Relaxed structures from a DFT study of the aqueous cleavage of the Si-Si bond of SiF2-Si on an edge of a ten-atom cage cut from silicon and capped with H, as on a (100) face (a cluster model of silicon) by F⁻; 3 further explicit waters

They can include metastable forms and fragments. Learned potentials proposed many of the starting structures.

The reactants' complex (3 F, 20 H, 3 O and 10 Si atoms, charge -1, singlet), relaxed in B3LYP-D4 in a continuum of water:
36
pbc="F F F"
F -1.461 1.328 2.205
Si -0.27 0.208 2.157
F 0.007 -0.068 3.739
Si 1.662 1.122 1.191
Si 3.326 -0.512 1.489
Si 2.661 -2.523 0.475
Si 2.283 -2.153 -1.813
Si 0.588 -0.554 -2.099
Si 1.276 1.455 -1.101
Si -1.387 -1.372 -1.129
Si -1.047 -1.768 1.161
Si 0.687 -3.327 1.46
F -3.086 2.793 -0.914
O -4.159 1.152 0.792
O -1.52 4.002 0.773
O -2.211 2.128 -3.251
H 2.006 2.391 1.891
H 4.592 -0.034 0.868
H 3.563 -0.719 2.943
H 3.74 -3.536 0.654
H 1.886 -3.432 -2.464
H 3.539 -1.675 -2.455
H 0.36 -0.322 -3.554
H 0.264 2.523 -1.303
H 2.555 1.894 -1.723
H -2.514 -0.426 -1.321
H -1.742 -2.668 -1.771
H -2.297 -2.201 1.845
H 0.298 -4.614 0.822
H 0.893 -3.566 2.914
H -3.753 1.771 0.121
H -3.466 1.045 1.46
H -2.112 3.546 0.111
H -1.347 3.321 1.44
H -2.529 2.387 -2.338
H -1.284 2.403 -3.275

The products' complex (3 F, 20 H, 3 O and 10 Si atoms, charge -1, singlet), relaxed in B3LYP-D4 in a continuum of water:
36
pbc="F F F"
F 1.702 -2.742 1.403
Si 1.109 -1.411 0.477
F 1.551 -2.188 -0.907
Si -1.052 -1.61 1.343
Si -1.564 0.387 2.463
Si -1.747 2.243 1.038
Si -3.406 1.812 -0.559
Si -2.78 -0.055 -1.829
Si -2.57 -1.918 -0.417
Si -0.851 0.443 -3.08
Si 0.404 2.275 -2.309
Si 0.253 2.856 -0.037
F 0.503 -0.086 -0.479
O 4.28 -3.744 1.037
O 4.997 -1.034 1.256
O 2.307 -0.432 1.133
H -1.22 -2.736 2.308
H -2.863 0.252 3.184
H -0.525 0.664 3.497
H -2.181 3.404 1.873
H -4.71 1.559 0.117
H -3.581 2.997 -1.447
H -3.878 -0.356 -2.798
H -2.165 -3.101 -1.231
H -3.926 -2.22 0.129
H 0.009 -0.759 -3.234
H -1.325 0.793 -4.454
H -0.014 3.47 -3.1
H 1.435 2.343 0.71
H 0.342 4.345 0.047
H 3.33 -3.546 1.144
H 2.248 0.493 0.849
H 5.319 -0.791 2.137
H 1.84 2.039 -2.636
H 4.687 -2.853 1.116
H 4.04 -0.792 1.258

An intermediate (3 F, 20 H, 3 O and 10 Si atoms, charge -1, singlet), relaxed in B3LYP-D4 in a continuum of water:
36
pbc="F F F"
F -2.807 1.085 -1.055
Si -1.282 0.487 -0.792
F -0.679 2.116 -1.119
Si -0.031 -0.458 -2.549
Si 1.992 0.713 -2.728
Si 3.11 0.682 -0.662
Si 3.565 -1.554 -0.11
Si 1.553 -2.749 0.097
Si 0.457 -2.681 -1.98
Si 0.304 -1.774 1.832
Si -0.19 0.458 1.303
Si 1.838 1.616 1.079
F -2.066 -1.072 -0.434
O -3.771 -0.631 1.657
O -1.956 3.844 0.727
O -3.815 2.136 1.978
H -0.758 -0.417 -3.854
H 1.761 2.118 -3.166
H 2.886 0.079 -3.741
H 4.401 1.424 -0.787
H 4.325 -1.614 1.171
H 4.417 -2.175 -1.165
H 1.868 -4.167 0.445
H 1.362 -3.305 -2.99
H -0.782 -3.507 -1.935
H -0.941 -2.557 2.071
H 1.121 -1.862 3.077
H -0.984 1.065 2.41
H 1.605 3.064 0.821
H 2.647 1.519 2.329
H -3.197 -0.897 0.908
H -3.38 -1.062 2.433
H -1.499 3.322 0.042
H -2.593 3.217 1.137
H -4.71 2.379 1.699
H -3.771 1.158 1.849

An intermediate (3 F, 20 H, 3 O and 10 Si atoms, charge -1, singlet), relaxed in B3LYP-D4 in a continuum of water:
36
pbc="F F F"
F -2.047 -0.144 2.744
Si -1.206 -1.397 2.105
F -2.618 -2.336 2.049
Si -0.947 -1.599 -0.215
Si 1.131 -1.169 -1.244
Si 1.436 0.89 -2.338
Si -0.514 1.459 -3.505
Si -2.238 1.724 -1.939
Si -2.747 -0.441 -1.202
Si -1.582 3.177 -0.211
Si 0.337 2.453 0.948
Si 1.894 2.606 -0.804
F -0.53 -2.481 3.149
O 2.671 -1.48 2.52
O 1.714 -4.026 2.251
O 0.312 -0.361 2.447
H -1.221 -3.043 -0.489
H 1.272 -2.245 -2.271
H 2.237 -1.381 -0.271
H 2.551 0.683 -3.314
H -0.286 2.728 -4.256
H -0.879 0.418 -4.51
H -3.457 2.24 -2.637
H -3.883 -0.42 -0.236
H -3.206 -1.232 -2.382
H -2.77 3.273 0.698
H -1.505 4.527 -0.86
H 0.642 3.746 1.685
H 3.293 2.377 -0.322
H 1.973 3.875 -1.601
H 2.456 -2.439 2.404
H 3.186 -1.24 1.734
H 2.089 -4.716 2.82
H 0.856 -3.805 2.653
H 0.351 0.56 1.97
H 1.235 -0.783 2.431

A reactant or product on its own (2 F, 14 H and 10 Si atoms, singlet), relaxed in B3LYP-D4 in a continuum of water:
26
pbc="F F F"
F -0.947 2.317 -2.902
Si 0.099 1.956 -1.706
F 1.223 3.128 -1.841
Si 1.082 -0.136 -2.12
Si -0.638 -1.732 -2.007
Si -1.687 -1.63 0.091
Si -0.101 -2.027 1.776
Si 1.587 -0.398 1.684
Si 2.649 -0.502 -0.408
Si 0.638 1.725 2.015
Si -0.984 2.141 0.367
Si -2.651 0.487 0.412
H 1.729 -0.119 -3.462
H -0.054 -3.086 -2.21
H -1.624 -1.478 -3.092
H -2.758 -2.667 0.15
H 0.496 -3.379 1.594
H -0.765 -1.987 3.108
H 2.594 -0.653 2.754
H 3.726 0.521 -0.493
H 3.261 -1.846 -0.592
H 1.689 2.777 1.952
H -0.007 1.783 3.355
H -1.562 3.508 0.496
H -3.341 0.531 1.73
H -3.653 0.766 -0.652

A reactant or product on its own (3 F, 15 H and 10 Si atoms, singlet), relaxed in B3LYP-D4 in a continuum of water:
28
pbc="F F F"
F -3.151 3.8 0.517
Si -1.624 3.96 0.046
F -1.711 4.743 -1.352
F -0.993 5.025 1.068
Si -0.5 1.935 -0.051
Si -1.572 0.64 -1.692
Si -0.858 -1.595 -1.626
Si 1.41 -1.818 -2.195
Si 2.825 -0.76 -0.648
Si 2.359 -1.469 1.542
Si 0.085 -1.253 2.084
Si -1.221 -2.441 0.534
Si -0.609 0.99 2.098
H 0.891 2.28 -0.438
H -1.327 1.256 -3.024
H -3.031 0.702 -1.404
H -1.679 -2.36 -2.609
H 1.645 -1.273 -3.561
H 1.737 -3.271 -2.217
H 2.639 0.712 -0.738
H 4.245 -1.065 -0.98
H 2.726 -2.908 1.661
H 3.185 -0.702 2.516
H -0.14 -1.802 3.453
H -2.661 -2.321 0.89
H -0.85 -3.883 0.573
H -2.031 1.065 2.528
H 0.211 1.812 3.027
